Relaxed crystal structures

Rh2Ga9 (Pc), relaxed in r2SCAN:
{"group": "Pc", "cell": {"a": 6.424, "b": 6.397, "c": 8.736, "beta": 93.56}, "sites": [["Rh", "2a", 0, 0.1141, 0], ["Rh", "2a", 0.4839, 0.3795, 0.338], ["Ga", "2a", 0.1475, 0.4382, 0.1545], ["Ga", "2a", 0.1456, 0.2495, 0.4392], ["Ga", "2a", 0.3433, 0.2519, 0.8888], ["Ga", "2a", 0.363, 0.061, 0.1711], ["Ga", "2a", 0.5499, 0.3773, 0.6235], ["Ga", "2a", 0.6324, 0.0303, 0.4656], ["Ga", "2a", 0.8049, 0.2222, 0.2297], ["Ga", "2a", 0.8221, 0.4321, 0.8974], ["Ga", "2a", 0.978, 0.1659, 0.7049]]}

Ir2Ga9 (Pc), relaxed in r2SCAN:
{"group": "Pc", "cell": {"a": 6.439, "b": 6.4, "c": 8.77, "beta": 93.58}, "sites": [["Ir", "2a", 0, 0.1156, 0], ["Ir", "2a", 0.4824, 0.3793, 0.3359], ["Ga", "2a", 0.1457, 0.4408, 0.1554], ["Ga", "2a", 0.1439, 0.2484, 0.4378], ["Ga", "2a", 0.3432, 0.2514, 0.8883], ["Ga", "2a", 0.3632, 0.0609, 0.1683], ["Ga", "2a", 0.5495, 0.3741, 0.6221], ["Ga", "2a", 0.6308, 0.0278, 0.4624], ["Ga", "2a", 0.8045, 0.2251, 0.228], ["Ga", "2a", 0.8245, 0.4361, 0.897], ["Ga", "2a", 0.9759, 0.1673, 0.7041]]}

LaCo2Ga8 (Pbam), relaxed in r2SCAN:
{"group": "Pbam", "cell": {"a": 12.328, "b": 14.268, "c": 4.05}, "sites": [["La", "4g", 0.3417, 0.3191, 0], ["Co", "4g", 0.0348, 0.4048, 0], ["Co", "4g", 0.1534, 0.0965, 0], ["Ga", "4h", 0.0244, 0.1317, 0.5], ["Ga", "4h", 0.1612, 0.3797, 0.5], ["Ga", "4h", 0.2377, 0.174, 0.5], ["Ga", "4h", 0.3285, 0.492, 0.5], ["Ga", "4h", 0.4511, 0.1791, 0.5], ["Ga", "4g", 0.0969, 0.2531, 0], ["Ga", "4g", 0.3411, 0.0443, 0], ["Ga", "2d", 0, 0.5, 0.5], ["Ga", "2a", 0, 0, 0]]}

Ga11As9Te2 (P3m1), relaxed in r2SCAN:
{"group": "P3m1", "cell": {"a": 4.037, "c": 37.586}, "sites": [["Te", "1a", 0, 0, 0], ["Te", "1b", "1/3", "2/3", 0.8835], ["Ga", "1b", "1/3", "2/3", 0.033], ["Ga", "1c", "2/3", "1/3", 0.1194], ["Ga", "1a", 0, 0, 0.2063], ["Ga", "1b", "1/3", "2/3", 0.293], ["Ga", "1c", "2/3", "1/3", 0.3798], ["Ga", "1a", 0, 0, 0.4665], ["Ga", "1b", "1/3", "2/3", 0.5533], ["Ga", "1c", "2/3", "1/3", 0.64], ["Ga", "1a", 0, 0, 0.7268], ["Ga", "1b", "1/3", "2/3", 0.8134], ["Ga", "1c", "2/3", "1/3", 0.9235], ["As", "1b", "1/3", "2/3", 0.0978], ["As", "1c", "2/3", "1/3", 0.1846], ["As", "1a", 0, 0, 0.2714], ["As", "1b", "1/3", "2/3", 0.3582], ["As", "1c", "2/3", "1/3", 0.4449], ["As", "1a", 0, 0, 0.5317], ["As", "1b", "1/3", "2/3", 0.6184], ["As", "1c", "2/3", "1/3", 0.7052], ["As", "1a", 0, 0, 0.7921]]}

Li9Rh11Ga24 (C2/m), relaxed in r2SCAN:
{"group": "C2/m", "cell": {"a": 19.68, "b": 7.413, "c": 8.571, "beta": 105.66}, "sites": [["Li", "2a", 0, 0, 0], ["Li", "4i", 0.0931, 0, 0.4644], ["Li", "4i", 0.1811, 0, 0.8992], ["Li", "4i", 0.2761, 0, 0.3696], ["Li", "4i", 0.4534, 0, 0.2679], ["Rh", "2b", 0, 0.5, 0], ["Rh", "4i", 0.5922, 0, 0.4396], ["Rh", "4i", 0.6805, 0, 0.9343], ["Rh", "4i", 0.7617, 0, 0.3426], ["Rh", "4i", 0.863, 0, 0.8155], ["Rh", "4i", 0.9564, 0, 0.2867], ["Ga", "4i", 0.3685, 0, 0.821], ["Ga", "4h", 0, 0.2597, 0.5], ["Ga", "8j", 0.09, 0.2335, 0.9507], ["Ga", "8j", 0.1831, 0.2334, 0.4147], ["Ga", "8j", 0.2717, 0.2692, 0.8644], ["Ga", "8j", 0.3632, 0.244, 0.3167], ["Ga", "8j", 0.4553, 0.2643, 0.7711]]}

Li11Rh7Pd4Ga22 (C2/m), relaxed in r2SCAN:
{"group": "C2/m", "cell": {"a": 21.753, "b": 6.087, "c": 9.497, "beta": 105.1}, "sites": [["Li", "2a", 0, 0, 0], ["Li", "4i", 0.0925, 0, 0.4536], ["Li", "4i", 0.1809, 0, 0.9159], ["Li", "4i", 0.2742, 0, 0.3586], ["Li", "4i", 0.3631, 0, 0.8193], ["Li", "4i", 0.4537, 0, 0.2764], ["Rh", "2b", 0, 0.5, 0], ["Pd", "4i", 0.5919, 0, 0.4553], ["Rh", "4i", 0.6806, 0, 0.9104], ["Rh", "4i", 0.7735, 0, 0.3635], ["Pd", "4i", 0.8629, 0, 0.8172], ["Rh", "4i", 0.9562, 0, 0.2751], ["Ga", "4h", 0, 0.2446, 0.5], ["Ga", "8j", 0.0896, 0.2525, 0.9511], ["Ga", "8j", 0.1844, 0.251, 0.4114], ["Ga", "8j", 0.2705, 0.245, 0.8642], ["Ga", "8j", 0.3633, 0.2564, 0.3133], ["Ga", "8j", 0.4559, 0.2486, 0.7752]]}

Li11Ir7Pt4Ga22 (C2/m), relaxed in r2SCAN:
{"group": "C2/m", "cell": {"a": 21.828, "b": 6.068, "c": 9.557, "beta": 105.27}, "sites": [["Li", "2a", 0, 0, 0], ["Li", "4i", 0.0922, 0, 0.4538], ["Li", "4i", 0.1811, 0, 0.915], ["Li", "4i", 0.274, 0, 0.3589], ["Li", "4i", 0.3634, 0, 0.8194], ["Li", "4i", 0.4534, 0, 0.2761], ["Ir", "2b", 0, 0.5, 0], ["Pt", "4i", 0.5917, 0, 0.4548], ["Ir", "4i", 0.6811, 0, 0.9098], ["Ir", "4i", 0.773, 0, 0.3638], ["Pt", "4i", 0.8635, 0, 0.8171], ["Ir", "4i", 0.9557, 0, 0.2749], ["Ga", "4h", 0, 0.2453, 0.5], ["Ga", "8j", 0.09, 0.2528, 0.9512], ["Ga", "8j", 0.184, 0.2507, 0.4113], ["Ga", "8j", 0.271, 0.2458, 0.8642], ["Ga", "8j", 0.3631, 0.256, 0.314], ["Ga", "8j", 0.4562, 0.2489, 0.7752]]}

Li11Ir7Pt4Ga22 (C2/m), relaxed in BEEF-vdW:
{"group": "C2/m", "cell": {"a": 22.223, "b": 6.18, "c": 9.747, "beta": 105.37}, "sites": [["Li", "2a", 0, 0, 0], ["Li", "4i", 0.0925, 0, 0.453], ["Li", "4i", 0.1809, 0, 0.9157], ["Li", "4i", 0.2737, 0, 0.3584], ["Li", "4i", 0.3635, 0, 0.8192], ["Li", "4i", 0.4534, 0, 0.278], ["Ir", "2b", 0, 0.5, 0], ["Pt", "4i", 0.5913, 0, 0.4547], ["Ir", "4i", 0.6815, 0, 0.9093], ["Ir", "4i", 0.7725, 0, 0.364], ["Pt", "4i", 0.8639, 0, 0.8172], ["Ir", "4i", 0.9551, 0, 0.2738], ["Ga", "4h", 0, 0.2423, 0.5], ["Ga", "8j", 0.0901, 0.2542, 0.9507], ["Ga", "8j", 0.184, 0.2509, 0.4118], ["Ga", "8j", 0.2711, 0.2451, 0.8646], ["Ga", "8j", 0.3627, 0.2563, 0.314], ["Ga", "8j", 0.4566, 0.2489, 0.7752]]}

Li7Mg4Rh11Ga22 (C2/m), relaxed in BEEF-vdW:
{"group": "C2/m", "cell": {"a": 22.233, "b": 6.289, "c": 9.693, "beta": 105.09}, "sites": [["Li", "2a", 0, 0, 0], ["Mg", "4i", 0.0909, 0, 0.4581], ["Li", "4i", 0.1832, 0, 0.9042], ["Li", "4i", 0.2745, 0, 0.3667], ["Mg", "4i", 0.3629, 0, 0.822], ["Li", "4i", 0.4531, 0, 0.2623], ["Rh", "2b", 0, 0.5, 0], ["Rh", "4i", 0.596, 0, 0.4448], ["Rh", "4i", 0.6783, 0, 0.9239], ["Rh", "4i", 0.7755, 0, 0.3565], ["Rh", "4i", 0.8653, 0, 0.8114], ["Rh", "4i", 0.9555, 0, 0.2912], ["Ga", "4h", 0, 0.2822, 0.5], ["Ga", "8j", 0.0891, 0.2319, 0.9476], ["Ga", "8j", 0.1877, 0.2482, 0.4139], ["Ga", "8j", 0.2691, 0.2681, 0.8643], ["Ga", "8j", 0.3626, 0.2352, 0.3099], ["Ga", "8j", 0.4596, 0.2516, 0.7789]]}

Li11Rh7Pt4Ga22 (C2/m), relaxed in r2SCAN:
{"group": "C2/m", "cell": {"a": 21.763, "b": 6.076, "c": 9.502, "beta": 105.06}, "sites": [["Li", "2a", 0, 0, 0], ["Li", "4i", 0.0927, 0, 0.4527], ["Li", "4i", 0.1808, 0, 0.9156], ["Li", "4i", 0.2738, 0, 0.3588], ["Li", "4i", 0.3637, 0, 0.8177], ["Li", "4i", 0.4537, 0, 0.2784], ["Rh", "2b", 0, 0.5, 0], ["Pt", "4i", 0.5913, 0, 0.4554], ["Rh", "4i", 0.6815, 0, 0.9093], ["Rh", "4i", 0.7731, 0, 0.3634], ["Pt", "4i", 0.8633, 0, 0.8172], ["Rh", "4i", 0.9552, 0, 0.2727], ["Ga", "4h", 0, 0.2405, 0.5], ["Ga", "8j", 0.09, 0.2546, 0.9513], ["Ga", "8j", 0.1844, 0.251, 0.412], ["Ga", "8j", 0.2711, 0.2441, 0.8644], ["Ga", "8j", 0.363, 0.256, 0.3138], ["Ga", "8j", 0.4565, 0.2487, 0.7754]]}

Li11Ir7Pt4Ga22 (R-3m), relaxed in r2SCAN:
{"group": "R-3m", "cell": {"a": 4.249, "c": 118.691}, "sites": [["Ir", "3a", 0, 0, 0], ["Ir", "6c", 0, 0, 0.3618], ["Ir", "6c", 0, 0, 0.3871], ["Ir", "6c", 0, 0, 0.751], ["Pt", "6c", 0, 0, 0.114], ["Pt", "6c", 0, 0, 0.8185], ["Li", "3b", 0, 0, 0.5], ["Li", "6c", 0, 0, 0.6814], ["Li", "6c", 0, 0, 0.0698], ["Li", "6c", 0, 0, 0.4316], ["Li", "6c", 0, 0, 0.7955], ["Li", "6c", 0, 0, 0.1366], ["Ga", "6c", 0, 0, 0.3404], ["Ga", "6c", 0, 0, 0.0222], ["Ga", "6c", 0, 0, 0.7035], ["Ga", "6c", 0, 0, 0.0483], ["Ga", "6c", 0, 0, 0.7291], ["Ga", "6c", 0, 0, 0.4093], ["Ga", "6c", 0, 0, 0.0913], ["Ga", "6c", 0, 0, 0.7731], ["Ga", "6c", 0, 0, 0.4545], ["Ga", "6c", 0, 0, 0.4774], ["Ga", "6c", 0, 0, 0.1589]]}

Li11Ir7Pt4Ga22 (I4/mmm), relaxed in r2SCAN:
{"group": "I4/mmm", "cell": {"a": 4.232, "c": 68.133}, "sites": [["Ir", "2a", 0, 0, 0], ["Ir", "4e", 0, 0, 0.0911], ["Pt", "4e", 0, 0, 0.1819], ["Ir", "4e", 0, 0, 0.2728], ["Ir", "4e", 0, 0, 0.3633], ["Pt", "4e", 0, 0, 0.4543], ["Li", "2b", 0, 0, 0.5], ["Li", "4e", 0, 0, 0.0456], ["Li", "4e", 0, 0, 0.1357], ["Li", "4e", 0, 0, 0.2281], ["Li", "4e", 0, 0, 0.3181], ["Li", "4e", 0, 0, 0.4082], ["Ga", "4d", 0, 0.5, 0.25], ["Ga", "8g", 0, 0.5, 0.0223], ["Ga", "8g", 0, 0.5, 0.069], ["Ga", "8g", 0, 0.5, 0.1138], ["Ga", "8g", 0, 0.5, 0.1586], ["Ga", "8g", 0, 0.5, 0.2052]]}
